Relaxed structures: I4/mmm La2BiO2(101) on F-43m InP(110)

5 cells of La2BiO2(101) on 6 of InP(110), with [1-5-1] along [1-1-4]; the film is strained by +0.5% and −1.9% in the plane and +1.0% along its normal. The learned potential PET-MAD placed the film on the substrate, for up to three pairs of terminations. DFT then relaxed up to 6 Å on each side of the interface, with the rest of the substrate held and the rest of the film rigid, and the same atoms of each slab alone.

The interface (15 Bi, 66 In, 30 La, 30 O and 66 P atoms), relaxed in r2SCAN+rVV10:
207
Lattice="4.162 11.772 0 -12.4861 0 0 0 0 48" pbc="T T F"
P -10.407 4.235 7.085
P -6.245 4.235 7.085
P -2.083 4.235 7.085
P -6.245 10.121 7.085
P -2.083 10.121 7.085
P 2.079 10.121 7.085
In -8.327 5.468 7.746
In -4.165 5.468 7.746
In -0.003 5.468 7.746
In -8.327 11.354 7.746
In -4.165 11.354 7.746
In -0.003 11.354 7.746
In -10.403 2.93 9.306
In -6.24 2.93 9.306
In -2.079 2.93 9.306
In -6.24 8.816 9.306
In -2.079 8.816 9.306
In 2.084 8.816 9.306
P -8.322 1.466 9.406
P -4.16 1.466 9.406
P 0.002 1.466 9.406
P -8.322 7.352 9.406
P -4.16 7.352 9.406
P 0.002 7.352 9.406
P -10.404 4.383 11.439
P -6.242 4.383 11.439
P -2.08 4.383 11.439
P -6.242 10.269 11.439
P -2.08 10.269 11.439
P 2.082 10.269 11.439
In -8.322 5.865 11.499
In -4.16 5.865 11.499
In 0.002 5.865 11.499
In -8.322 11.752 11.499
In -4.16 11.752 11.499
In 0.002 11.752 11.499
P -8.324 1.472 13.546
P -4.162 1.472 13.546
P 0 1.472 13.546
In -10.405 2.943 13.546
In -6.243 2.943 13.546
In -2.081 2.943 13.546
P -8.324 7.358 13.546
P -4.162 7.358 13.546
P 0 7.358 13.546
In -6.243 8.829 13.546
In -2.081 8.829 13.546
In 2.081 8.829 13.546
In -8.324 0 15.627
In -4.162 0 15.627
In 0 0 15.627
P -10.405 4.415 15.627
P -6.243 4.415 15.627
P -2.081 4.415 15.627
In -8.324 5.886 15.627
In -4.162 5.886 15.627
In 0 5.886 15.627
P -6.243 10.3 15.627
P -2.081 10.3 15.627
P 2.081 10.3 15.627
P -8.324 1.472 17.708
P -4.162 1.472 17.708
P 0 1.472 17.708
In -10.405 2.943 17.708
In -6.243 2.943 17.708
In -2.081 2.943 17.708
P -8.324 7.358 17.708
P -4.162 7.358 17.708
P 0 7.358 17.708
In -6.243 8.829 17.708
In -2.081 8.829 17.708
In 2.081 8.829 17.708
In -8.324 0 19.789
In -4.162 0 19.789
In 0 0 19.789
P -10.405 4.415 19.789
P -6.243 4.415 19.789
P -2.081 4.415 19.789
In -8.324 5.886 19.789
In -4.162 5.886 19.789
In 0 5.886 19.789
P -6.243 10.3 19.789
P -2.081 10.3 19.789
P 2.081 10.3 19.789
P -8.324 1.472 21.87
P -4.162 1.472 21.87
P 0 1.472 21.87
In -10.405 2.943 21.87
In -6.243 2.943 21.87
In -2.081 2.943 21.87
P -8.324 7.358 21.87
P -4.162 7.358 21.87
P 0 7.358 21.87
In -6.243 8.829 21.87
In -2.081 8.829 21.87
In 2.081 8.829 21.87
In -0.004 5.837 23.903
In -8.38 5.852 23.924
P -2.074 10.315 23.945
P 2.082 10.386 23.895
In -12.441 0.014 23.972
In -8.301 0.028 23.97
In -4.183 0.052 23.962
P -10.429 4.341 23.988
P -6.268 4.428 23.958
P -2.079 4.371 23.983
In -4.156 5.869 23.958
P -6.209 10.285 23.982
P -8.403 7.439 25.927
P -0.028 7.397 25.885
In 1.971 8.932 25.945
P -4.152 1.579 26.006
In -2.097 8.866 26.041
P -8.279 1.394 26.113
In -10.337 2.878 26.111
In -6.29 3.03 26.095
In -1.982 2.956 26.128
P -4.131 7.318 26.073
In -6.24 8.793 26.069
P 0.037 1.364 26.166
In -4.655 0.141 28.042
In -3.883 5.646 28.003
In 0.212 5.976 27.954
In -8.741 6.112 28.025
In -8.394 11.326 28
P -10.409 4.215 28.239
P -6.249 4.618 28.218
P -2.193 10.091 28.234
P 1.745 10.276 28.176
In -4.292 11.544 28.168
P -1.745 4.321 28.31
P -6.288 9.908 28.356
Bi 1.783 8.011 29.647
Bi -5.58 2.546 29.774
Bi -8.447 1.587 30.416
La 0.247 3.066 30.712
Bi -2.375 6.234 30.797
La -5.515 7.772 30.82
Bi -7.614 11.302 30.927
O -1.832 2.212 31.103
O -7.616 6.969 31.09
O -4.139 9.497 31.141
O -0.72 11.621 31.133
O 1.562 4.886 31.166
La -1.892 9.643 31.252
La -2.657 0.14 31.395
La -8.657 4.946 31.367
La -2.747 3.56 32.739
La -8.53 8.393 32.706
La -5.922 1.181 32.828
La 0.577 6.124 32.755
La -5.023 10.781 32.806
O -0.401 3.926 32.971
O -6.173 8.633 32.989
O -9.531 6.295 33.095
O -3.604 1.404 33.161
O -2.695 10.856 33.173
Bi -2.765 6.987 33.889
Bi 0.016 0.106 33.982
Bi -6.11 4.574 33.987
Bi -9.063 2.514 34.094
Bi 0.773 9.438 34.072
O 0.98 5.536 35.044
O -8.142 7.898 35.044
O -2.315 3.145 35.082
O -4.77 10.195 35.116
O -5.589 0.736 35.156
La 0.012 3.414 35.223
La -5.824 8.096 35.248
La -9.146 5.763 35.331
La -3.263 0.975 35.421
La -2.408 10.387 35.426
La -6.656 2.249 36.591
La -3.326 4.603 36.591
La 0.003 6.958 36.591
La -9.153 9.312 36.591
La -5.824 11.667 36.591
O -7.659 0.131 37.005
O -4.329 2.485 37.005
O -0.999 4.839 37.005
O 2.33 7.194 37.005
O -6.826 9.548 37.005
Bi -0.775 0.98 38.331
Bi -9.931 3.334 38.331
Bi -6.602 5.688 38.331
Bi -3.272 8.043 38.331
Bi 0.058 10.397 38.331
O -6.299 1.737 38.954
O -2.97 4.091 38.954
O 0.36 6.445 38.954
O -8.797 8.8 38.954
O -5.467 11.154 38.954
La -3.979 1.986 39.217
La -0.649 4.341 39.217
La -9.805 6.695 39.217
La -6.476 9.05 39.217
La -3.146 11.404 39.217
La -10.546 0.687 40.5
La -7.216 3.041 40.5
La -3.887 5.396 40.5
La -0.557 7.75 40.5
La 2.773 10.104 40.5
O -8.297 1.029 40.912
O -4.967 3.383 40.912
O -1.637 5.737 40.912
O 1.692 8.092 40.912
O -7.464 10.446 40.912

The strained slab of I4/mmm La2BiO2(101) alone (15 Bi, 30 La and 30 O atoms), relaxed in r2SCAN+rVV10:
75
Lattice="4.162 11.772 0 -12.4861 0 0 0 0 23.04" pbc="T T F"
Bi -8.78 1.824 6.622
Bi -5.495 4.149 6.623
Bi -2.179 6.442 6.588
Bi 1.225 8.817 6.575
Bi -7.891 11.231 6.586
O -5.081 0.076 6.705
O -1.792 2.436 6.686
O 1.523 4.838 6.66
O -7.612 7.208 6.659
O -4.24 9.535 6.684
La 0.44 2.844 6.816
La -8.728 5.232 6.798
La -5.371 7.568 6.812
La -2.836 0.42 6.883
La -1.992 9.846 6.883
La -5.972 1.336 8.425
La -2.67 3.685 8.423
La 0.65 6.071 8.41
La -8.481 8.441 8.41
La -5.126 10.778 8.422
O -0.297 3.888 8.746
O -9.45 6.253 8.738
O -6.107 8.607 8.745
O -3.619 1.524 8.773
O -2.772 10.951 8.773
Bi -0.081 0.077 9.548
Bi 0.752 9.489 9.537
Bi -9.258 2.423 9.591
Bi -5.903 4.794 9.593
Bi -2.584 7.136 9.55
O -2.272 3.161 10.749
O 1.048 5.531 10.734
O -8.105 7.886 10.734
O -4.765 10.228 10.748
O -5.596 0.804 10.755
La -3.261 1.031 11.006
La 0.065 3.394 10.979
La -9.095 5.752 10.965
La -5.763 8.101 10.978
La -2.427 10.449 11.006
La -6.644 2.289 12.182
La -3.315 4.644 12.182
La 0.015 6.998 12.182
La -9.142 9.352 12.182
La -5.812 11.707 12.182
O -7.647 0.171 12.596
O -4.317 2.525 12.596
O -0.988 4.88 12.596
O 2.342 7.234 12.596
O -6.815 9.588 12.596
Bi -0.763 1.02 13.922
Bi -9.92 3.374 13.922
Bi -6.59 5.729 13.922
Bi -3.26 8.083 13.922
Bi 0.069 10.438 13.922
O -6.288 1.777 14.545
O -2.958 4.131 14.545
O 0.372 6.486 14.545
O -8.785 8.84 14.545
O -5.455 11.195 14.545
La -3.967 2.027 14.809
La -0.637 4.381 14.809
La -9.794 6.736 14.809
La -6.464 9.09 14.809
La -3.135 11.444 14.809
La -10.534 0.727 16.092
La -7.205 3.082 16.092
La -3.875 5.436 16.092
La -0.545 7.79 16.092
La 2.784 10.145 16.092
O -8.285 1.069 16.504
O -4.955 3.423 16.504
O -1.626 5.778 16.504
O 1.704 8.132 16.504
O -7.452 10.486 16.504

The interface (15 Bi, 66 In, 30 La, 30 O and 66 P atoms), relaxed in r2SCAN+rVV10:
207
Lattice="4.162 11.772 0 -12.4861 0 0 0 0 46.08" pbc="T T F"
P -10.407 4.235 6.567
P -6.245 4.235 6.567
P -2.083 4.235 6.567
P -6.245 10.121 6.567
P -2.083 10.121 6.567
P 2.079 10.121 6.567
In -8.327 5.468 7.228
In -4.165 5.468 7.228
In -0.003 5.468 7.228
In -8.327 11.354 7.228
In -4.165 11.354 7.228
In -0.003 11.354 7.228
In -10.403 2.93 8.788
In -6.24 2.93 8.788
In -2.079 2.93 8.788
In -6.24 8.816 8.788
In -2.079 8.816 8.788
In 2.084 8.816 8.788
P -8.322 1.466 8.888
P -4.16 1.466 8.888
P 0.002 1.466 8.888
P -8.322 7.352 8.888
P -4.16 7.352 8.888
P 0.002 7.352 8.888
P -10.404 4.383 10.921
P -6.242 4.383 10.921
P -2.08 4.383 10.921
P -6.242 10.269 10.921
P -2.08 10.269 10.921
P 2.082 10.269 10.921
In -8.322 5.865 10.981
In -4.16 5.865 10.981
In 0.002 5.865 10.981
In -8.322 11.752 10.981
In -4.16 11.752 10.981
In 0.002 11.752 10.981
P -8.324 1.472 13.028
P -4.162 1.472 13.028
P 0 1.472 13.028
In -10.405 2.943 13.028
In -6.243 2.943 13.028
In -2.081 2.943 13.028
P -8.324 7.358 13.028
P -4.162 7.358 13.028
P 0 7.358 13.028
In -6.243 8.829 13.028
In -2.081 8.829 13.028
In 2.081 8.829 13.028
In -8.324 0 15.109
In -4.162 0 15.109
In 0 0 15.109
P -10.405 4.415 15.109
P -6.243 4.415 15.109
P -2.081 4.415 15.109
In -8.324 5.886 15.109
In -4.162 5.886 15.109
In 0 5.886 15.109
P -6.243 10.3 15.109
P -2.081 10.3 15.109
P 2.081 10.3 15.109
P -8.324 1.472 17.19
P -4.162 1.472 17.19
P 0 1.472 17.19
In -10.405 2.943 17.19
In -6.243 2.943 17.19
In -2.081 2.943 17.19
P -8.324 7.358 17.19
P -4.162 7.358 17.19
P 0 7.358 17.19
In -6.243 8.829 17.19
In -2.081 8.829 17.19
In 2.081 8.829 17.19
In -8.324 0 19.271
In -4.162 0 19.271
In 0 0 19.271
P -10.405 4.415 19.271
P -6.243 4.415 19.271
P -2.081 4.415 19.271
In -8.324 5.886 19.271
In -4.162 5.886 19.271
In 0 5.886 19.271
P -6.243 10.3 19.271
P -2.081 10.3 19.271
P 2.081 10.3 19.271
P -8.324 1.472 21.352
P -4.162 1.472 21.352
P 0 1.472 21.352
In -10.405 2.943 21.352
In -6.243 2.943 21.352
In -2.081 2.943 21.352
P -8.324 7.358 21.352
P -4.162 7.358 21.352
P 0 7.358 21.352
In -6.243 8.829 21.352
In -2.081 8.829 21.352
In 2.081 8.829 21.352
P -10.391 4.44 23.398
P -6.189 4.404 23.402
In -8.272 5.854 23.389
P -2.091 10.292 23.447
P 2.056 10.262 23.428
In -4.216 11.71 23.417
In 4.112 11.746 23.374
In 0.007 11.771 23.432
P -2.057 4.424 23.493
In -4.124 5.929 23.483
In 0.001 5.917 23.464
P -6.305 10.241 23.509
In -6.306 2.711 25.299
P -0.088 1.552 25.409
In -10.44 2.919 25.435
In 2.07 8.669 25.423
P -8.416 1.343 25.523
P -4.029 1.585 25.463
P -8.274 7.304 25.503
P -0.028 7.277 25.606
P -4.131 7.406 25.616
In -1.99 8.896 25.606
In -6.198 8.857 25.721
In -2.083 3.221 25.784
In -8.021 11.388 26.897
In -8.611 5.349 27.055
In 0.353 11.655 27.292
P -6.471 4.073 27.382
In -4.56 5.668 27.435
P 2.352 10.074 27.511
P -10.768 4.257 27.585
P -1.822 10.441 27.592
In -8.086 0.145 27.844
P -2.306 4.467 28.048
In -0.076 6.144 28.014
P -6.12 10.206 27.989
O -5.265 6.401 29.501
O 0.798 11.738 29.501
O 0.138 1.748 29.626
La -10.058 2.237 29.78
La -0.048 9.333 29.793
O -8.74 4.136 29.922
O -2.166 8.669 29.964
La 3.207 11.611 30.02
La -6.562 4.384 30.232
La -3.029 6.686 30.214
La -0.837 3.311 31.1
La -9.942 5.669 31.136
La -6.483 8.019 31.062
La -3.282 10.317 31.146
La -4.241 1.056 31.299
O -11.04 3.611 31.428
O -1.903 1.28 31.545
O -7.589 6.052 31.458
O -0.988 10.681 31.492
O -4.293 8.222 31.553
Bi 2.665 9.119 32.404
Bi -6.555 11.434 32.457
Bi -7.505 1.924 32.569
Bi -0.615 6.754 32.648
Bi -4.052 4.365 32.653
O -0.476 2.85 33.437
O -9.604 5.211 33.413
O -6.292 7.577 33.443
O -3.793 0.468 33.501
O -2.955 9.889 33.46
La -1.464 0.75 33.832
La -10.66 3.116 33.76
La -7.293 5.497 33.817
La -0.651 10.137 33.811
La -3.968 7.791 33.862
La -4.783 1.892 35.151
La -1.454 4.247 35.151
La 1.876 6.601 35.151
La -7.28 8.955 35.151
La -3.951 11.31 35.151
O -2.466 2.14 35.414
O 0.863 4.494 35.414
O -8.293 6.849 35.414
O -4.963 9.203 35.414
O -1.634 11.557 35.414
Bi -11.333 0.555 36.63
Bi -8.004 2.91 36.63
Bi -4.674 5.264 36.63
Bi -1.344 7.619 36.63
Bi 1.985 9.973 36.63
O -4.44 1.401 37.411
O -1.111 3.756 37.411
O -10.267 6.11 37.411
O -6.938 8.464 37.411
O -3.608 10.819 37.411
La -2.092 1.61 37.739
La 1.238 3.964 37.739
La -7.919 6.318 37.739
La -4.589 8.673 37.739
La -1.26 11.027 37.739
La -8.544 0.137 39.31
La -5.214 2.492 39.31
La -1.884 4.846 39.31
La 1.445 7.201 39.31
La -7.711 9.555 39.31
O -6.3 0.495 39.47
O -2.97 2.849 39.47
O 0.36 5.204 39.47
O -8.797 7.558 39.47
O -5.467 9.912 39.47
Bi -11.784 1.181 39.552
Bi -8.454 3.536 39.552
Bi -5.124 5.89 39.552
Bi -1.795 8.245 39.552
Bi 1.535 10.599 39.552

The strained slab of I4/mmm La2BiO2(101) alone (15 Bi, 30 La and 30 O atoms), relaxed in r2SCAN+rVV10:
75
Lattice="4.162 11.772 0 -12.4861 0 0 0 0 23.04" pbc="T T F"
O 0.197 1.786 6.602
O -8.958 4.136 6.603
O -5.633 6.494 6.602
O -2.307 8.852 6.601
O 1.025 11.207 6.602
La -10.036 2.126 7.037
La -6.705 4.481 7.039
La -3.378 6.842 7.032
La -0.05 9.197 7.033
La 3.28 11.547 7.035
La -4.139 0.853 8.3
La -0.806 3.205 8.298
La -9.964 5.558 8.296
La -6.637 7.914 8.296
La -3.309 10.269 8.299
O -1.818 1.102 8.547
O -10.974 3.455 8.547
O -7.647 5.812 8.546
O -4.317 8.167 8.546
O -0.988 10.521 8.546
Bi -7.357 1.887 9.236
Bi -4.035 4.235 9.233
Bi -0.71 6.587 9.222
Bi 2.621 8.942 9.222
Bi -6.529 11.3 9.227
O -3.76 0.316 10.484
O -0.432 2.673 10.485
O -9.59 5.029 10.484
O -6.261 7.383 10.484
O -2.93 9.737 10.484
La -1.438 0.564 10.919
La -10.594 2.919 10.919
La -7.265 5.272 10.919
La -3.937 7.627 10.918
La -0.606 9.982 10.918
La -4.815 1.812 12.089
La -1.485 4.167 12.089
La 1.844 6.521 12.089
La -7.312 8.876 12.089
La -3.983 11.23 12.089
O -2.498 2.06 12.353
O 0.832 4.414 12.353
O -8.325 6.769 12.353
O -4.995 9.123 12.353
O -1.665 11.478 12.353
Bi -11.365 0.476 13.569
Bi -8.035 2.83 13.569
Bi -4.706 5.184 13.569
Bi -1.376 7.539 13.569
Bi 1.954 9.893 13.569
O -4.472 1.322 14.35
O -1.142 3.676 14.35
O -10.299 6.03 14.35
O -6.969 8.385 14.35
O -3.64 10.739 14.35
La -2.124 1.53 14.678
La 1.206 3.884 14.678
La -7.95 6.239 14.678
La -4.621 8.593 14.678
La -1.291 10.948 14.678
La -8.575 0.058 16.248
La -5.246 2.412 16.248
La -1.916 4.767 16.248
La 1.413 7.121 16.248
La -7.743 9.475 16.248
O -6.331 0.415 16.409
O -3.002 2.769 16.409
O 0.328 5.124 16.409
O -8.829 7.478 16.409
O -5.499 9.833 16.409
Bi -11.815 1.102 16.491
Bi -8.486 3.456 16.491
Bi -5.156 5.81 16.491
Bi -1.826 8.165 16.491
Bi 1.503 10.519 16.491
